Relaxed surfaces of MoTi4Co (Amm2)

Miller indices refer to the conventional cell with roughly a = 4.5 Å, b = 3.1 Å, c = 13.4 Å. A slab's termination, or an adsorbate's site, needn't be the most stable one. Unless it was free, the lattice is the bulk crystal's, which may come from another functional.

A (100) slab (6 Co, 6 Mo and 24 Ti atoms), relaxed in r2SCAN with the first 12 atoms held:
36
Lattice="3.1278 0 0 0 13.2678 0 0 0 25.8257" pbc="T T F"
Ti 1.564 1.074 11.8
Ti 0 3.618 11.8
Co 1.564 5.572 11.8
Ti 0 7.708 11.8
Ti 1.564 10.252 11.8
Co 0 12.206 11.8
Mo 0 1.078 14.025
Ti 1.564 3.133 14.025
Ti 0 5.612 14.025
Mo 1.564 7.712 14.025
Ti 0 9.767 14.025
Ti 1.564 12.246 14.025
Ti 0 3.731 7.275
Ti 1.564 10.365 7.275
Ti 1.564 0.893 7.434
Ti 0 7.527 7.434
Co 1.564 5.509 7.733
Co 0 12.143 7.733
Ti 1.564 3.162 9.494
Ti 0 9.796 9.494
Mo 0 1.112 9.553
Ti 0 5.581 9.647
Mo 1.564 7.746 9.553
Ti 1.564 12.215 9.647
Ti 1.564 1.088 16.212
Co 1.564 5.56 16.243
Ti 0 7.722 16.212
Co 0 12.193 16.243
Ti 0 3.497 16.319
Ti 1.564 10.131 16.319
Ti 0 5.641 18.288
Ti 1.564 12.275 18.288
Mo 0 1.074 18.419
Mo 1.564 7.708 18.419
Ti 1.564 3.092 18.559
Ti 0 9.726 18.559

A (001) slab (2 Co, 2 Mo and 8 Ti atoms, net moment 2.6 μB), relaxed in r2SCAN with the first 4 atoms held:
12
Lattice="3.1278 0 0 0 4.4503 0 0 0 26.0141" pbc="T T F"
Ti 1.564 0 11.99
Co 0 2.225 12.03
Ti 1.564 2.225 13.984
Ti 0 0 14.469
Ti 0 2.225 7.573
Ti 1.564 0 7.826
Mo 0 0 9.862
Ti 1.564 2.225 9.901
Mo 1.564 0 16.527
Ti 0 2.225 16.554
Co 1.564 2.225 18.464
Ti 0 0 18.578

A (102) slab (6 Co, 6 Mo and 24 Ti atoms), relaxed in r2SCAN with the first 12 atoms held:
36
Lattice="3.1278 0 0 0 15.9767 0 0 0 25.1071" pbc="T T F"
Ti 1.564 2.132 11.046
Ti 0 10.12 11.046
Ti 1.564 5.081 11.747
Ti 0 13.07 11.747
Co 0 0.358 12.236
Co 1.564 8.346 12.236
Mo 0 3.374 12.892
Mo 1.564 11.363 12.892
Ti 0 6.724 13.324
Ti 1.564 14.712 13.324
Ti 1.564 1.631 14.061
Ti 0 9.619 14.061
Ti 0 7.434 7.62
Ti 1.564 15.423 7.62
Ti 1.564 2.569 7.954
Ti 0 10.557 7.954
Co 1.564 5.993 8.831
Co 0 13.981 8.831
Mo 0 0.937 9.145
Mo 1.564 8.925 9.145
Ti 0 4.205 9.584
Ti 1.564 12.194 9.584
Ti 0 7.134 10.46
Ti 1.564 15.122 10.46
Ti 1.564 4.648 14.657
Ti 0 12.636 14.657
Ti 1.564 7.646 15.458
Ti 0 15.634 15.458
Co 0 2.875 15.926
Co 1.564 10.863 15.926
Mo 0 5.934 16.528
Mo 1.564 13.923 16.528
Ti 1.564 1.336 17.055
Ti 0 9.324 17.055
Ti 1.564 4.167 17.513
Ti 0 12.155 17.513

A (113) slab (10 Co, 10 Mo and 40 Ti atoms), relaxed in r2SCAN with the first 12 atoms held:
60
Lattice="5.4395 0 0 -0.0439 15.3287 0 0 0 23.8026" pbc="T T F"
Ti 2.72 2.61 11.78
Ti -0.022 10.275 11.78
Ti 4.54 0.244 11.889
Co 1.82 0.278 11.909
Mo 0.899 5.45 11.945
Ti 3.619 5.453 11.946
Ti 1.799 7.908 11.889
Co 4.518 7.943 11.909
Ti 0.877 13.117 11.946
Mo 3.597 13.114 11.945
Ti 0 3.03 12.023
Ti 2.698 10.694 12.023
Ti 0.827 5.194 7.437
Ti 3.525 12.858 7.437
Mo 1.865 0.352 7.546
Mo 4.563 8.016 7.546
Ti 4.538 0.398 7.608
Ti 2.724 2.719 7.568
Ti 3.585 5.635 7.586
Ti 1.796 8.062 7.608
Ti -0.018 10.383 7.568
Ti 0.843 13.299 7.586
Co 0.066 2.801 7.759
Co 2.763 10.465 7.759
Ti 4.522 3.961 9.561
Ti 1.781 11.625 9.561
Ti 0.918 1.529 9.707
Co 3.622 1.555 9.694
Ti -0.011 6.728 9.706
Mo 2.719 6.727 9.704
Co 0.88 9.219 9.694
Ti 3.616 9.193 9.707
Mo -0.023 14.391 9.704
Ti 2.687 14.392 9.706
Ti 1.81 4.295 9.791
Ti 4.507 11.959 9.791
Ti 0.94 1.384 14.036
Ti 3.638 9.048 14.036
Ti 1.792 4.14 14.141
Mo 4.507 4.114 14.145
Ti -0.005 6.637 14.118
Mo 1.765 11.778 14.145
Ti 4.49 11.804 14.141
Ti 2.693 14.301 14.118
Co 2.728 6.678 14.153
Co -0.013 14.342 14.153
Ti 3.643 1.684 14.264
Ti 0.901 9.348 14.264
Co 0.867 5.442 16.084
Co 3.564 13.107 16.084
Ti 4.632 0.072 16.224
Mo 2.613 2.809 16.245
Ti 3.586 5.32 16.188
Ti 1.89 7.737 16.224
Mo 5.311 10.474 16.245
Ti 0.844 12.984 16.188
Ti 0.01 2.963 16.306
Ti 2.708 10.627 16.306
Ti 1.917 0.385 16.423
Ti 4.614 8.049 16.423

A (101) slab (6 Co, 6 Mo and 24 Ti atoms, net moment 0.6 μB), relaxed in r2SCAN with the first 16 atoms held:
36
Lattice="3.1278 0 0 0 13.9943 0 0 0 28.0243" pbc="T T F"
Ti 1.564 1.726 11.569
Mo 1.564 8.727 11.568
Ti 0 6.736 12.236
Co 0 13.695 12.249
Ti 1.564 11.843 12.87
Ti 1.564 4.386 13.024
Mo 0 2.437 13.678
Ti 0 9.431 13.679
Ti 1.564 0.446 14.345
Co 1.564 7.405 14.358
Ti 0 5.553 14.98
Ti 0 12.091 15.134
Ti 1.564 3.141 15.788
Mo 1.564 10.142 15.787
Co 0 1.116 16.468
Ti 0 8.151 16.455
Ti 1.564 13.971 7.573
Ti 1.564 10.579 8.53
Co 0 12.381 8.451
Ti 1.564 2.974 8.694
Mo 0 1.107 9.435
Ti 0 7.906 9.581
Ti 1.564 13.019 10.271
Co 1.564 6.02 10.367
Ti 0 4.103 10.71
Ti 0 10.669 10.834
Ti 1.564 13.193 17.183
Ti 1.564 5.833 17.272
Ti 0 10.884 17.824
Mo 0 3.91 17.893
Ti 1.564 1.87 18.408
Co 1.564 8.805 18.566
Ti 0 7.019 19.244
Ti 0 13.54 19.435
Mo 1.564 11.547 19.925
Ti 0 9.605 20.441

A (104) slab (8 Co, 8 Mo and 32 Ti atoms), relaxed in r2SCAN with the first 20 atoms held:
48
Lattice="3.1278 0 0 0 22.2016 0 0 0 24.9522" pbc="T T F"
Ti 1.564 1.872 10.635
Ti 0 12.973 10.635
Ti 0 9.959 10.956
Ti 1.564 21.06 10.956
Ti 0 6.922 11.307
Ti 1.564 18.023 11.307
Ti 0 3.946 11.576
Ti 1.564 15.047 11.576
Mo 0 0.644 12.283
Mo 1.564 11.745 12.283
Co 1.564 8.682 12.669
Co 0 19.783 12.669
Ti 1.564 5.441 13.295
Ti 0 16.541 13.295
Ti 1.564 2.426 13.616
Ti 0 13.527 13.616
Ti 0 10.49 13.967
Ti 1.564 21.591 13.967
Ti 0 7.515 14.235
Ti 1.564 18.615 14.235
Co 1.564 1.666 7.717
Co 0 12.767 7.717
Ti 0 9.348 7.862
Ti 1.564 20.449 7.862
Ti 0 6.397 8.461
Ti 1.564 17.498 8.461
Ti 0 3.318 8.688
Ti 1.564 14.419 8.688
Ti 0 0.318 8.97
Ti 1.564 11.419 8.97
Mo 1.564 8.19 9.531
Mo 0 19.291 9.531
Co 1.564 5.15 9.99
Co 0 16.251 9.99
Mo 0 4.194 15.011
Mo 1.564 15.295 15.011
Co 0 1.143 15.352
Co 1.564 12.244 15.352
Ti 1.564 9.121 15.875
Ti 0 20.222 15.875
Ti 1.564 6.074 16.195
Ti 0 17.174 16.195
Ti 1.564 2.92 16.529
Ti 0 14.021 16.529
Ti 1.564 0.06 16.901
Ti 0 11.161 16.901
Mo 0 7.865 17.244
Mo 1.564 18.966 17.244

A (103) slab (8 Co, 8 Mo and 32 Ti atoms, net moment 0.2 μB), relaxed in r2SCAN with the first 18 atoms held:
48
Lattice="3.1278 0 0 0 18.8223 0 0 0 27.2987" pbc="T T F"
Ti 0 4.129 11.873
Ti 0 7.113 12.027
Mo 0 0.76 12.106
Ti 0 10.168 12.109
Co 0 16.495 12.055
Ti 0 13.198 12.217
Ti 1.564 15.118 13.441
Co 1.564 8.663 13.624
Ti 1.564 18.102 13.595
Ti 1.564 2.336 13.677
Mo 1.564 11.749 13.675
Ti 1.564 5.365 13.785
Ti 0 7.285 15.01
Co 0 0.83 15.192
Mo 0 3.916 15.243
Ti 0 10.269 15.164
Ti 0 13.325 15.246
Ti 0 16.355 15.354
Ti 1.564 17.744 7.417
Co 1.564 2.409 7.747
Ti 1.564 14.602 7.719
Ti 0 0.88 8.777
Ti 0 3.929 8.912
Mo 0 16.418 8.909
Ti 0 10.069 8.974
Ti 0 7.027 9.138
Co 0 13.495 9.187
Ti 1.564 11.926 10.285
Mo 1.564 8.642 10.445
Co 1.564 5.562 10.468
Ti 1.564 17.996 10.51
Ti 1.564 14.965 10.564
Ti 1.564 2.239 10.651
Ti 1.564 2.463 16.695
Ti 1.564 5.526 16.731
Ti 1.564 18.233 16.654
Co 1.564 11.796 16.785
Ti 1.564 8.604 16.91
Mo 1.564 14.878 16.878
Ti 0 10.503 18.177
Ti 0 13.393 18.19
Co 0 4.049 18.305
Mo 0 7.159 18.322
Ti 0 16.562 18.344
Ti 0 0.85 18.437
Ti 1.564 5.617 19.635
Mo 1.564 18.231 19.601
Ti 1.564 2.775 19.714

A (106) slab (12 Co, 12 Mo and 48 Ti atoms), relaxed in r2SCAN with the first 30 atoms held:
72
Lattice="3.1278 0 0 0 29.8163 0 0 0 26.4423" pbc="T T F"
Ti 0 2.497 11.071
Ti 1.564 17.405 11.071
Mo 1.564 7.417 11.171
Mo 0 22.325 11.171
Ti 0 12.317 11.311
Ti 1.564 27.225 11.311
Ti 1.564 14.525 11.866
Ti 0 29.434 11.866
Co 1.564 4.472 12.097
Co 0 19.38 12.097
Ti 0 9.408 12.164
Ti 1.564 24.316 12.164
Ti 0 6.483 13.051
Ti 1.564 21.391 13.051
Mo 1.564 11.402 13.151
Mo 0 26.31 13.151
Ti 1.564 1.394 13.291
Ti 0 16.302 13.291
Ti 0 3.603 13.847
Ti 1.564 18.511 13.847
Co 1.564 8.457 14.077
Ti 0 13.394 14.145
Co 0 23.366 14.077
Ti 1.564 28.302 14.145
Ti 0 10.468 15.032
Ti 1.564 25.376 15.032
Mo 0 0.48 15.132
Mo 1.564 15.388 15.132
Ti 1.564 5.38 15.271
Ti 0 20.288 15.271
Ti 0 4.171 7.295
Ti 1.564 19.08 7.295
Ti 1.564 6.339 7.999
Ti 0 21.247 7.999
Ti 0 1.395 8.381
Ti 1.564 16.304 8.381
Co 0 11.562 8.489
Co 1.564 26.47 8.489
Mo 1.564 3.366 9.134
Ti 1.564 13.371 9.127
Mo 0 18.274 9.134
Ti 0 28.28 9.127
Ti 0 8.276 9.296
Ti 1.564 23.184 9.296
Ti 1.564 10.514 9.992
Ti 0 25.422 9.992
Co 1.564 0.482 10.094
Ti 0 5.372 10.138
Co 0 15.39 10.094
Ti 1.564 20.28 10.138
Ti 0 7.578 15.915
Ti 1.564 22.486 15.915
Ti 1.564 2.452 16.115
Co 1.564 12.452 16.074
Ti 0 17.36 16.115
Co 0 27.36 16.074
Ti 0 14.522 17.012
Ti 1.564 29.43 17.012
Mo 0 4.474 17.16
Ti 1.564 9.488 17.181
Mo 1.564 19.382 17.16
Ti 0 24.396 17.181
Ti 0 11.713 17.763
Ti 1.564 26.621 17.763
Co 0 1.643 17.898
Co 1.564 16.551 17.898
Ti 1.564 6.526 18.057
Ti 0 21.435 18.057
Mo 0 8.474 18.743
Mo 1.564 23.382 18.743
Ti 1.564 3.4 18.841
Ti 0 18.308 18.841
